Relaxed surfaces of Ti3HfO (Pm-3m)

Miller indices refer to the conventional cell with roughly a = 4.2 Å. A slab's termination, or an adsorbate's site, needn't be the most stable one. Unless it was free, the lattice is the bulk crystal's, which may come from another functional.

A (100) slab (4 Hf, 4 O and 12 Ti atoms), relaxed in PBEsol with the first 10 atoms held:
20
Lattice="4.1793 0 0 0 4.1793 0 0 0 29.6276" pbc="T T F"
Hf 0 0 11.679
Ti 2.09 2.09 11.679
Ti 2.09 0 13.769
Ti 0 2.09 13.769
O 2.09 2.09 13.769
Hf 0 0 15.859
Ti 2.09 2.09 15.859
Ti 2.09 0 17.948
Ti 0 2.09 17.948
O 2.09 2.09 17.948
Hf 0 0 7.449
Ti 2.09 2.09 7.644
Ti 2.09 0 9.53
Ti 0 2.09 9.53
O 2.09 2.09 9.654
Hf 0 0 20.042
Ti 2.09 2.09 20.042
Ti 2.09 0 22.007
Ti 0 2.09 22.007
O 2.09 2.09 22.298

A (111) slab (12 Hf, 12 O and 36 Ti atoms), relaxed in PBEsol:
60
Lattice="5.9104 0 0 0 10.2372 0 0 0 29.4775" pbc="T T F"
O 0 -0.001 7.96
Ti 1.541 0.87 8.727
Ti 4.369 0.87 8.727
Hf 0 3.514 8.669
Hf 2.955 8.443 8.722
Ti 0 8.464 8.745
Ti 2.955 3.297 8.762
Ti 1.375 6.03 8.778
Ti 4.535 6.03 8.778
O 2.955 1.675 9.97
O 0 6.852 10.015
Hf 2.955 5.116 11.018
Ti 1.449 2.564 11.092
Ti 4.462 2.564 11.092
Ti 0 5.104 11.129
Ti 1.498 7.7 11.129
Ti 4.413 7.7 11.129
Ti 2.955 10.197 11.104
Hf 0 0.003 11.16
O 0 3.408 12.333
O 2.955 8.533 12.362
Ti 0 1.707 13.541
Hf 2.955 1.703 13.529
Ti 1.48 4.263 13.511
Ti 4.431 4.263 13.511
Hf 0 6.829 13.547
Ti 2.955 6.816 13.513
Ti 1.472 9.391 13.542
Ti 4.438 9.391 13.542
O 2.955 5.114 14.714
O 0 0.005 14.764
Hf 0 3.416 15.949
Ti 2.955 3.412 15.937
Ti 1.483 5.965 15.936
Ti 4.428 5.965 15.936
Hf 2.955 8.527 15.93
Ti 1.476 0.856 15.967
Ti 4.435 0.856 15.967
Ti 0 8.54 15.965
O 2.955 1.711 17.145
O 0 6.823 17.116
Ti 2.955 0.015 18.348
Hf 2.955 5.115 18.317
Ti 1.457 7.656 18.349
Ti 4.453 7.656 18.349
Ti 1.506 2.555 18.385
Ti 4.404 2.555 18.385
Ti 0 5.158 18.373
Hf 0 0.002 18.459
O 0 3.443 19.507
O 2.955 8.504 19.463
Ti 0 1.822 20.715
Ti 2.955 6.892 20.733
Ti 1.58 9.325 20.699
Ti 4.33 9.325 20.699
Hf 2.955 1.605 20.809
Ti 1.414 4.249 20.75
Ti 4.496 4.249 20.75
Hf 0 6.913 20.755
O 2.955 5.12 21.518

A (310) slab (8 Hf, 8 O and 24 Ti atoms), relaxed in PBEsol with the first 15 atoms held:
40
Lattice="4.1793 0 0 0 13.2161 0 0 0 26.2337" pbc="T T F"
Ti 2.09 5.947 11.465
Ti 2.09 12.555 11.465
Ti 0 3.965 12.126
O 2.09 3.965 12.126
Hf 0 10.573 12.126
Ti 2.09 1.982 12.786
Ti 2.09 8.59 12.786
Ti 0 0 13.447
O 2.09 0 13.447
Hf 0 6.608 13.447
Ti 2.09 4.626 14.108
Ti 2.09 11.234 14.108
Hf 0 2.643 14.769
Ti 0 9.251 14.769
O 2.09 9.251 14.769
Ti 2.09 11.068 7.679
Hf 0 9.097 8.168
Ti 2.09 0.472 8.808
Ti 2.09 7.247 8.986
Hf 0 5.245 9.446
Ti 0 11.785 9.459
O 2.09 11.822 9.527
Ti 2.09 9.855 10.135
Ti 2.09 3.329 10.24
Hf 0 1.358 10.644
Ti 0 7.896 10.794
O 2.09 7.922 10.881
Ti 2.09 0.706 15.401
Ti 2.09 7.249 15.514
Ti 0 5.273 16.024
Hf 0 11.933 16.02
O 2.09 5.27 16.197
Ti 2.09 3.282 16.636
Ti 2.09 9.834 16.796
Ti 0 1.323 17.254
Hf 0 8.014 17.441
O 2.09 1.414 17.539
Ti 2.09 12.561 17.814
Ti 0 10.579 18.482
O 2.09 10.833 18.691
